Relaxed structures from a DFT study of these cases:
- As in place of one Ta atom 0.8 Å below the Si-terminated TaSi2(10-12) surface
- As in place of one Ta atom 1.2 Å below the Si-terminated TaSi2(10-12) surface
- As in place of one Ta atom 3.3 Å below the Si-terminated TaSi2(10-12) surface
- As in place of one Ta atom 4.2 Å below the Si-terminated TaSi2(10-12) surface

They can include metastable forms, forms that only their symmetry keeps from distorting, and reference structures, such as a clean host or a free molecule. Many lattices were held, and may come from another functional. Learned potentials proposed many of the starting structures, and made any amorphous part.

A slab (1 As, 52 Si and 23 Ta atoms), relaxed in rev-vdW-DF2 with the first 24 atoms held:
76
Lattice="9.6002 0 0 0 10.607 0 0 0 23.9" pbc="T T F"
Si 1.147 6.573 5.538
Si 5.947 6.573 5.538
Si 3.547 10.157 5.5
Si 8.347 10.157 5.5
Si 2.4 2.47 5.988
Si 7.2 2.47 5.988
Si 3.654 5.536 6.361
Si 8.454 5.536 6.361
Ta 1.2 9.047 6.38
Ta 6 9.047 6.38
Ta 0 1.433 6.81
Ta 4.8 1.433 6.81
Ta 1.2 4.425 7.24
Ta 6 4.425 7.24
Si 3.654 7.937 7.259
Si 8.454 7.937 7.259
Si 2.4 0.395 7.632
Si 7.2 0.395 7.632
Si 3.547 3.315 8.12
Si 8.347 3.315 8.12
Si 1.147 6.899 8.082
Si 5.947 6.899 8.082
Si 0 9.819 8.569
Si 4.8 9.819 8.569
Si 1.257 2.265 8.924
Si 6.05 2.261 8.933
Ta 3.594 5.789 8.974
Ta 8.391 5.786 8.994
Ta 2.394 8.768 9.418
Ta 7.187 8.775 9.409
Ta 3.598 1.165 9.831
Ta 8.394 1.153 9.821
Si 1.258 4.668 9.812
Si 6.038 4.665 9.835
Si 4.796 7.755 10.226
Si 9.599 7.761 10.231
Si 1.15 0.062 10.698
Si 5.938 0.061 10.715
Si 8.339 3.631 10.672
Si 3.562 3.654 10.675
Si 2.385 6.597 11.137
Si 7.16 6.558 11.155
Ta 1.195 2.552 11.549
Ta 6.002 2.55 11.561
Si 8.439 9.639 11.558
Si 3.655 9.657 11.556
Ta 0.006 5.54 11.921
Ta 4.804 5.548 12
Si 8.47 1.439 12.418
Si 3.663 1.473 12.444
Ta 5.998 8.495 12.433
Ta 1.189 8.574 12.433
Si 2.406 4.49 12.751
Si 7.261 4.498 12.882
Si 1.128 0.445 13.248
Si 8.376 7.411 13.228
Si 5.931 0.359 13.302
Si 3.48 7.435 13.295
Si 9.523 3.433 13.74
Si 4.795 3.282 13.845
Si 1.312 6.371 14.082
Ta 3.545 9.903 14.143
Ta 8.359 9.869 14.131
Si 5.865 6.471 14.277
Ta 7.18 2.227 14.468
Ta 2.338 2.333 14.498
Ta 3.546 5.275 14.889
Si 5.988 8.996 15.095
Si 1.17 9.469 15.227
Si 4.876 1.235 15.376
Si 0.025 1.301 15.358
Si 6.957 4.677 15.4
Si 9.339 7.556 15.448
Si 1.197 4.399 15.669
Si 3.976 7.713 15.694
As 8.841 5.507 16.762

A slab (1 As, 52 Si and 23 Ta atoms), relaxed in rev-vdW-DF2 with the first 24 atoms held:
76
Lattice="9.6002 0 0 0 10.607 0 0 0 23.9" pbc="T T F"
Si 1.147 6.573 5.538
Si 5.947 6.573 5.538
Si 3.547 10.157 5.5
Si 8.347 10.157 5.5
Si 2.4 2.47 5.988
Si 7.2 2.47 5.988
Si 3.654 5.536 6.361
Si 8.454 5.536 6.361
Ta 1.2 9.047 6.38
Ta 6 9.047 6.38
Ta 0 1.433 6.81
Ta 4.8 1.433 6.81
Ta 1.2 4.425 7.24
Ta 6 4.425 7.24
Si 3.654 7.937 7.259
Si 8.454 7.937 7.259
Si 2.4 0.395 7.632
Si 7.2 0.395 7.632
Si 3.547 3.315 8.12
Si 8.347 3.315 8.12
Si 1.147 6.899 8.082
Si 5.947 6.899 8.082
Si 0 9.819 8.569
Si 4.8 9.819 8.569
Si 1.259 2.265 8.92
Si 6.056 2.266 8.922
Ta 3.587 5.795 8.98
Ta 8.397 5.789 8.993
Ta 2.396 8.761 9.418
Ta 7.19 8.779 9.406
Ta 3.598 1.163 9.825
Ta 8.4 1.153 9.818
Si 1.249 4.671 9.821
Si 6.044 4.666 9.832
Si 4.796 7.755 10.231
Si 0.005 7.76 10.255
Si 1.146 0.04 10.699
Si 5.931 0.061 10.703
Si 8.331 3.645 10.687
Si 3.561 3.654 10.659
Si 7.15 6.575 11.137
Si 2.377 6.606 11.163
Ta 1.214 2.542 11.528
Ta 6.007 2.549 11.528
Si 3.645 9.639 11.562
Si 8.435 9.631 11.55
Ta 0.001 5.548 11.947
Ta 4.797 5.546 11.984
Si 3.68 1.443 12.422
Si 8.482 1.446 12.412
Ta 5.995 8.528 12.426
Ta 1.133 8.518 12.544
Si 2.423 4.488 12.759
Si 7.24 4.475 12.927
Si 1.155 0.453 13.202
Si 5.962 0.401 13.275
Si 3.463 7.413 13.345
Si 8.262 7.372 13.289
Si 9.545 3.453 13.697
Si 4.837 3.257 13.825
Ta 3.599 9.909 14.134
Ta 8.375 9.915 14.09
Si 1.278 6.294 14.186
Si 5.942 6.493 14.175
Ta 2.392 2.328 14.47
Ta 7.254 2.295 14.508
Ta 3.613 5.23 14.932
Si 6.02 9.112 15.12
Si 1.239 9.634 15.239
Si 0.071 1.291 15.315
Si 4.922 1.232 15.372
Si 9.428 7.767 15.387
Si 6.221 4.542 15.549
Si 1.169 4.264 15.659
Si 4.143 7.686 15.694
As 8.294 3.797 16.578

A slab (1 As, 52 Si and 23 Ta atoms), relaxed in rev-vdW-DF2 with the first 24 atoms held:
76
Lattice="9.6002 0 0 0 10.607 0 0 0 23.9" pbc="T T F"
Si 1.147 6.573 5.538
Si 5.947 6.573 5.538
Si 3.547 10.157 5.5
Si 8.347 10.157 5.5
Si 2.4 2.47 5.988
Si 7.2 2.47 5.988
Si 3.654 5.536 6.361
Si 8.454 5.536 6.361
Ta 1.2 9.047 6.38
Ta 6 9.047 6.38
Ta 0 1.433 6.81
Ta 4.8 1.433 6.81
Ta 1.2 4.425 7.24
Ta 6 4.425 7.24
Si 3.654 7.937 7.259
Si 8.454 7.937 7.259
Si 2.4 0.395 7.632
Si 7.2 0.395 7.632
Si 3.547 3.315 8.12
Si 8.347 3.315 8.12
Si 1.147 6.899 8.082
Si 5.947 6.899 8.082
Si 0 9.819 8.569
Si 4.8 9.819 8.569
Si 1.252 2.265 8.927
Si 6.057 2.263 8.917
Ta 3.592 5.79 8.974
Ta 8.39 5.791 8.972
Ta 2.391 8.771 9.408
Ta 7.192 8.764 9.411
Ta 3.604 1.169 9.822
Ta 8.395 1.163 9.844
Si 1.243 4.682 9.819
Si 6.047 4.681 9.822
Si 9.588 7.747 10.224
Si 4.799 7.756 10.234
Si 5.939 0.046 10.719
Si 1.118 0.052 10.686
Si 8.329 3.641 10.711
Si 3.548 3.656 10.687
Si 2.377 6.568 11.144
Si 7.185 6.559 11.17
Ta 5.977 2.535 11.498
Si 3.659 9.643 11.549
Ta 1.183 2.543 11.553
Si 8.458 9.646 11.557
Ta 0.013 5.54 11.96
Ta 4.804 5.566 11.958
Si 3.645 1.442 12.404
Ta 1.188 8.517 12.41
Ta 5.99 8.533 12.439
Si 8.298 1.494 12.564
Si 2.406 4.499 12.782
Si 7.166 4.494 12.823
Si 1.088 0.42 13.179
Si 6.09 0.452 13.278
Si 3.525 7.398 13.274
Si 8.332 7.392 13.314
Si 0.007 3.279 13.785
Si 4.949 3.185 13.876
Ta 3.474 9.874 14.107
Si 6.012 6.402 14.236
Ta 8.386 9.873 14.165
Si 1.202 6.315 14.254
Ta 2.462 2.304 14.487
Ta 3.645 5.206 14.901
Ta 8.413 5.248 14.947
Si 1.233 8.783 15.069
Si 5.738 8.849 15.071
Si 4.91 1.109 15.295
Si 0.897 0.568 15.537
Si 1.181 4.3 15.745
Si 8.769 7.647 15.729
Si 3.632 7.666 15.716
Si 6.023 4.57 15.803
As 6.863 10.551 16.348

A slab (1 As, 52 Si and 23 Ta atoms), relaxed in rev-vdW-DF2 with the first 24 atoms held:
76
Lattice="9.6002 0 0 0 10.607 0 0 0 23.9" pbc="T T F"
Si 1.147 6.573 5.538
Si 5.947 6.573 5.538
Si 3.547 10.157 5.5
Si 8.347 10.157 5.5
Si 2.4 2.47 5.988
Si 7.2 2.47 5.988
Si 3.654 5.536 6.361
Si 8.454 5.536 6.361
Ta 1.2 9.047 6.38
Ta 6 9.047 6.38
Ta 0 1.433 6.81
Ta 4.8 1.433 6.81
Ta 1.2 4.425 7.24
Ta 6 4.425 7.24
Si 3.654 7.937 7.259
Si 8.454 7.937 7.259
Si 2.4 0.395 7.632
Si 7.2 0.395 7.632
Si 3.547 3.315 8.12
Si 8.347 3.315 8.12
Si 1.147 6.899 8.082
Si 5.947 6.899 8.082
Si 0 9.819 8.569
Si 4.8 9.819 8.569
Si 1.25 2.265 8.932
Si 6.057 2.262 8.941
Ta 3.592 5.783 8.982
Ta 8.394 5.789 8.975
Ta 2.385 8.777 9.404
Ta 7.188 8.772 9.404
Ta 3.599 1.168 9.831
Ta 8.398 1.158 9.823
Si 1.249 4.679 9.827
Si 6.048 4.675 9.822
Si 4.788 7.757 10.214
Si 9.596 7.755 10.215
Si 1.12 0.066 10.688
Si 5.935 0.064 10.711
Si 3.544 3.646 10.696
Si 8.35 3.642 10.704
Si 2.38 6.585 11.144
Si 7.188 6.613 11.133
Si 3.659 9.641 11.539
Ta 1.156 2.55 11.561
Ta 6.007 2.56 11.573
Si 8.454 9.64 11.55
Ta 4.814 5.55 11.966
Ta 0.013 5.57 11.977
Si 3.653 1.45 12.426
Ta 1.196 8.539 12.414
Ta 5.971 8.53 12.404
Si 8.339 1.416 12.47
Si 7.206 4.668 12.725
Si 2.421 4.505 12.784
Si 1.133 0.415 13.24
Si 6.017 0.393 13.317
Si 3.531 7.402 13.27
Si 8.336 7.453 13.287
Si 4.829 3.247 13.844
Si 0.145 3.394 13.794
Ta 3.491 9.866 14.101
Si 6.008 6.473 14.193
Ta 8.381 9.903 14.15
Si 1.228 6.416 14.271
Ta 2.445 2.295 14.505
As 7.33 2.829 14.716
Ta 3.649 5.258 14.916
Ta 8.442 5.319 14.925
Si 1.212 8.925 15.088
Si 5.967 9.048 15.063
Si 4.773 1.087 15.361
Si 0.618 0.755 15.556
Si 3.965 7.709 15.672
Si 8.812 7.712 15.708
Si 1.215 4.415 15.773
Si 6.019 4.789 15.925

A slab (1 As, 52 Si and 23 Ta atoms), relaxed in rev-vdW-DF2 with the first 24 atoms held:
76
Lattice="9.6002 0 0 0 10.607 0 0 0 23.9" pbc="T T F"
Si 1.147 6.573 5.538
Si 5.947 6.573 5.538
Si 3.547 10.157 5.5
Si 8.347 10.157 5.5
Si 2.4 2.47 5.988
Si 7.2 2.47 5.988
Si 3.654 5.536 6.361
Si 8.454 5.536 6.361
Ta 1.2 9.047 6.38
Ta 6 9.047 6.38
Ta 0 1.433 6.81
Ta 4.8 1.433 6.81
Ta 1.2 4.425 7.24
Ta 6 4.425 7.24
Si 3.654 7.937 7.259
Si 8.454 7.937 7.259
Si 2.4 0.395 7.632
Si 7.2 0.395 7.632
Si 3.547 3.315 8.12
Si 8.347 3.315 8.12
Si 1.147 6.899 8.082
Si 5.947 6.899 8.082
Si 0 9.819 8.569
Si 4.8 9.819 8.569
Si 1.251 2.267 8.937
Si 6.052 2.261 8.944
Ta 3.569 5.774 8.965
Ta 8.386 5.785 8.979
Ta 2.391 8.767 9.415
Ta 7.201 8.77 9.373
Ta 3.609 1.158 9.849
Ta 8.401 1.176 9.825
Si 1.221 4.67 9.831
Si 6.041 4.673 9.844
Si 4.822 7.719 10.151
Si 9.57 7.77 10.216
Si 1.073 0.052 10.732
Si 5.993 0.066 10.712
Si 3.538 3.674 10.706
Si 8.327 3.662 10.698
Si 2.352 6.57 11.143
Si 7.139 6.667 11.109
Ta 1.196 2.548 11.555
Ta 5.995 2.542 11.577
Si 8.398 9.642 11.578
Si 3.453 9.744 11.557
Ta 4.76 5.607 12.002
Ta 9.559 5.579 11.973
Si 8.454 1.448 12.438
Ta 1.148 8.523 12.43
Si 3.656 1.464 12.456
As 5.333 8.292 12.552
Si 2.338 4.517 12.808
Si 7.146 4.544 12.789
Si 1.154 0.373 13.341
Si 8.342 7.448 13.304
Si 6.012 0.335 13.398
Si 3.222 7.295 13.424
Si 4.781 3.297 13.824
Si 9.572 3.29 13.803
Ta 3.547 9.835 14.149
Ta 8.386 9.901 14.168
Si 1.084 6.416 14.371
Ta 2.373 2.311 14.501
Ta 7.175 2.337 14.5
Si 5.936 6.319 14.474
Ta 8.352 5.262 14.92
Si 6.048 8.846 14.938
Ta 3.549 5.227 14.974
Si 1.179 8.932 15.116
Si 4.824 1.3 15.33
Si 0.049 1.26 15.352
Si 1.119 4.322 15.729
Si 3.912 7.685 15.735
Si 8.767 7.69 15.74
Si 5.92 4.265 15.798

A slab (1 As, 52 Si and 23 Ta atoms), relaxed in rev-vdW-DF2 with the first 24 atoms held:
76
Lattice="9.6002 0 0 0 10.607 0 0 0 23.9" pbc="T T F"
Si 1.147 6.573 5.538
Si 5.947 6.573 5.538
Si 3.547 10.157 5.5
Si 8.347 10.157 5.5
Si 2.4 2.47 5.988
Si 7.2 2.47 5.988
Si 3.654 5.536 6.361
Si 8.454 5.536 6.361
Ta 1.2 9.047 6.38
Ta 6 9.047 6.38
Ta 0 1.433 6.81
Ta 4.8 1.433 6.81
Ta 1.2 4.425 7.24
Ta 6 4.425 7.24
Si 3.654 7.937 7.259
Si 8.454 7.937 7.259
Si 2.4 0.395 7.632
Si 7.2 0.395 7.632
Si 3.547 3.315 8.12
Si 8.347 3.315 8.12
Si 1.147 6.899 8.082
Si 5.947 6.899 8.082
Si 0 9.819 8.569
Si 4.8 9.819 8.569
Si 6.039 2.246 8.949
Si 1.247 2.262 8.931
Ta 3.598 5.791 8.963
Ta 8.376 5.787 8.988
Ta 2.405 8.763 9.428
Ta 7.199 8.779 9.369
Ta 3.599 1.154 9.828
Ta 8.402 1.167 9.821
Si 1.249 4.673 9.816
Si 6.054 4.667 9.835
Si 9.565 7.757 10.205
Si 4.878 7.728 10.362
Si 1.13 0.054 10.725
Si 3.54 3.65 10.687
Si 8.334 3.655 10.674
Si 5.936 10.603 10.751
Si 2.409 6.583 11.149
Si 7.07 6.731 11.165
Ta 1.195 2.553 11.536
Ta 6.008 2.508 11.58
Si 3.706 9.636 11.552
Si 8.419 9.632 11.558
Ta 9.579 5.565 11.938
Ta 4.78 5.522 11.973
Si 3.632 1.444 12.415
Si 8.456 1.422 12.423
Ta 1.177 8.516 12.362
Si 2.357 4.525 12.78
Si 7.176 4.508 12.758
Si 8.321 7.43 13.212
Si 5.951 0.319 13.335
Si 1.156 0.373 13.3
Si 3.513 7.43 13.303
Si 4.787 3.315 13.805
Si 9.58 3.265 13.797
Ta 3.519 9.905 14.102
Ta 8.403 9.875 14.133
Si 1.155 6.434 14.22
Si 5.979 6.336 14.255
Ta 2.386 2.327 14.475
Ta 7.177 2.32 14.476
As 6.028 8.755 14.749
Ta 3.557 5.28 14.924
Ta 8.38 5.256 14.873
Si 1.167 8.873 15.008
Si 0.062 1.254 15.334
Si 4.772 1.224 15.389
Si 8.727 7.662 15.637
Si 1.158 4.376 15.682
Si 5.94 4.362 15.736
Si 3.321 7.819 15.811
Si 4.793 9.628 16.62

A slab (1 As, 52 Si and 23 Ta atoms), relaxed in rev-vdW-DF2 with the first 24 atoms held:
76
Lattice="9.6002 0 0 0 10.607 0 0 0 23.9" pbc="T T F"
Si 1.147 6.573 5.538
Si 5.947 6.573 5.538
Si 3.547 10.157 5.5
Si 8.347 10.157 5.5
Si 2.4 2.47 5.988
Si 7.2 2.47 5.988
Si 3.654 5.536 6.361
Si 8.454 5.536 6.361
Ta 1.2 9.047 6.38
Ta 6 9.047 6.38
Ta 0 1.433 6.81
Ta 4.8 1.433 6.81
Ta 1.2 4.425 7.24
Ta 6 4.425 7.24
Si 3.654 7.937 7.259
Si 8.454 7.937 7.259
Si 2.4 0.395 7.632
Si 7.2 0.395 7.632
Si 3.547 3.315 8.12
Si 8.347 3.315 8.12
Si 1.147 6.899 8.082
Si 5.947 6.899 8.082
Si 0 9.819 8.569
Si 4.8 9.819 8.569
Si 1.265 2.268 8.928
Si 5.983 2.211 8.988
Ta 3.597 5.8 8.971
Ta 8.381 5.774 8.992
Ta 2.398 8.766 9.416
Ta 7.204 8.775 9.407
Ta 3.588 1.157 9.814
Si 1.3 4.671 9.839
Si 6.014 4.689 9.832
Ta 8.41 1.15 9.865
Si 0.003 7.756 10.214
Si 4.812 7.763 10.21
Si 1.158 0.049 10.732
Si 5.918 0.06 10.655
Si 3.603 3.665 10.693
Si 8.499 3.675 10.652
Si 7.197 6.607 11.144
Si 2.404 6.584 11.155
Ta 1.249 2.555 11.56
Si 3.663 9.645 11.561
Si 8.466 9.619 11.574
As 6.587 2.264 11.848
Ta 0.022 5.587 11.985
Ta 4.83 5.625 11.99
Si 3.623 1.448 12.378
Ta 1.202 8.508 12.41
Ta 6.001 8.561 12.404
Si 8.77 1.314 12.553
Si 2.423 4.554 12.795
Si 7.173 4.606 12.816
Si 3.554 7.44 13.296
Si 8.348 7.425 13.297
Si 1.304 0.314 13.443
Si 6.106 0.194 13.707
Si 4.88 3.464 13.741
Si 0.079 3.342 13.808
Ta 3.665 9.899 14.125
Ta 8.492 9.862 14.186
Si 1.228 6.44 14.312
Si 6.023 6.447 14.327
Ta 2.483 2.37 14.466
Ta 7.279 2.358 14.463
Ta 8.444 5.268 14.95
Ta 3.632 5.307 14.964
Si 1.295 8.848 15.072
Si 6.094 8.786 15.124
Si 4.881 1.491 15.288
Si 0.118 1.351 15.361
Si 1.235 4.366 15.735
Si 3.851 7.739 15.718
Si 8.742 7.678 15.715
Si 6.014 4.386 15.756

A slab (1 As, 52 Si and 23 Ta atoms), relaxed in rev-vdW-DF2 with the first 24 atoms held:
76
Lattice="9.6002 0 0 0 10.607 0 0 0 23.9" pbc="T T F"
Si 1.147 6.573 5.538
Si 5.947 6.573 5.538
Si 3.547 10.157 5.5
Si 8.347 10.157 5.5
Si 2.4 2.47 5.988
Si 7.2 2.47 5.988
Si 3.654 5.536 6.361
Si 8.454 5.536 6.361
Ta 1.2 9.047 6.38
Ta 6 9.047 6.38
Ta 0 1.433 6.81
Ta 4.8 1.433 6.81
Ta 1.2 4.425 7.24
Ta 6 4.425 7.24
Si 3.654 7.937 7.259
Si 8.454 7.937 7.259
Si 2.4 0.395 7.632
Si 7.2 0.395 7.632
Si 3.547 3.315 8.12
Si 8.347 3.315 8.12
Si 1.147 6.899 8.082
Si 5.947 6.899 8.082
Si 0 9.819 8.569
Si 4.8 9.819 8.569
Si 6.084 2.216 8.926
Si 1.248 2.267 8.93
Ta 3.569 5.803 8.988
Ta 8.377 5.777 8.998
Ta 2.391 8.768 9.419
Ta 7.198 8.753 9.412
Ta 8.412 1.134 9.824
Ta 3.602 1.189 9.839
Si 1.155 4.699 9.817
Si 6.021 4.823 9.776
Si 4.808 7.755 10.218
Si 9.588 7.76 10.227
Si 3.324 3.757 10.634
Si 1.13 0.058 10.735
Si 6.018 0.097 10.682
Si 8.363 3.63 10.724
Si 2.367 6.581 11.17
Si 7.196 6.573 11.197
As 5.472 2.75 11.436
Si 3.677 9.636 11.535
Ta 1.176 2.56 11.572
Si 8.455 9.656 11.577
Ta 4.797 5.551 11.979
Ta 9.597 5.568 12.013
Si 3.457 1.352 12.423
Ta 1.192 8.523 12.416
Ta 5.991 8.557 12.399
Si 8.426 1.467 12.474
Si 2.366 4.537 12.846
Si 7.187 4.439 12.882
Si 3.544 7.422 13.274
Si 8.329 7.427 13.312
Si 1.151 0.373 13.377
Si 6.08 0.303 13.523
Si 0.025 3.303 13.851
Si 4.893 3.363 13.977
Ta 3.598 9.893 14.102
Ta 8.436 9.869 14.18
Si 6.018 6.436 14.285
Si 1.206 6.457 14.33
Ta 2.447 2.349 14.504
Ta 7.251 2.337 14.626
Ta 3.626 5.306 14.957
Ta 8.431 5.285 14.979
Si 1.254 8.897 15.063
Si 6.059 8.863 15.066
Si 4.843 1.323 15.332
Si 0.092 1.309 15.385
Si 1.22 4.379 15.74
Si 3.896 7.745 15.679
Si 8.726 7.708 15.716
Si 6.03 4.473 15.837

A slab (1 As, 52 Si and 23 Ta atoms), relaxed in rev-vdW-DF2 with the first 24 atoms held:
76
Lattice="9.6002 0 0 0 10.607 0 0 0 23.9" pbc="T T F"
Si 1.147 6.573 5.538
Si 5.947 6.573 5.538
Si 3.547 10.157 5.5
Si 8.347 10.157 5.5
Si 2.4 2.47 5.988
Si 7.2 2.47 5.988
Si 3.654 5.536 6.361
Si 8.454 5.536 6.361
Ta 1.2 9.047 6.38
Ta 6 9.047 6.38
Ta 0 1.433 6.81
Ta 4.8 1.433 6.81
Ta 1.2 4.425 7.24
Ta 6 4.425 7.24
Si 3.654 7.937 7.259
Si 8.454 7.937 7.259
Si 2.4 0.395 7.632
Si 7.2 0.395 7.632
Si 3.547 3.315 8.12
Si 8.347 3.315 8.12
Si 1.147 6.899 8.082
Si 5.947 6.899 8.082
Si 0 9.819 8.569
Si 4.8 9.819 8.569
Si 1.247 2.267 8.935
Ta 3.591 5.794 8.966
Ta 8.38 5.775 8.986
Si 6 2.227 9.076
Ta 2.389 8.767 9.407
Ta 7.188 8.783 9.409
Ta 8.43 1.144 9.806
Ta 3.582 1.151 9.819
Si 1.236 4.658 9.822
Si 6.053 4.616 9.863
Si 4.812 7.767 10.204
Si 9.579 7.76 10.213
Si 3.532 3.655 10.635
Si 1.144 0.062 10.728
Si 5.989 0.218 10.665
Si 8.273 3.623 10.683
Si 2.373 6.586 11.124
Si 7.168 6.593 11.146
Si 3.663 9.617 11.53
Ta 1.21 2.552 11.568
Si 8.462 9.669 11.555
Ta 4.785 5.582 11.96
Ta 9.586 5.56 11.959
Si 3.606 1.364 12.414
Si 8.404 1.476 12.408
Ta 1.2 8.519 12.4
Ta 6.006 8.567 12.416
Si 2.342 4.544 12.76
Si 7.217 4.467 12.78
Si 5.983 0.478 13.176
As 4.95 3.279 13.291
Si 3.548 7.43 13.266
Si 8.349 7.437 13.264
Si 1.173 0.36 13.353
Si 9.578 3.294 13.802
Ta 3.624 9.879 14.106
Si 6.017 6.362 14.189
Ta 8.356 9.899 14.16
Si 1.242 6.45 14.257
Ta 7.192 2.317 14.548
Ta 2.375 2.391 14.467
Ta 3.649 5.196 14.865
Ta 8.439 5.31 14.933
Si 1.234 8.927 15.043
Si 6.037 8.705 15.08
Si 0.076 1.317 15.343
Si 5.677 0.455 15.579
Si 4.702 2.74 15.705
Si 1.171 4.412 15.697
Si 3.926 7.621 15.684
Si 8.664 7.749 15.679
Si 6.185 4.589 15.927
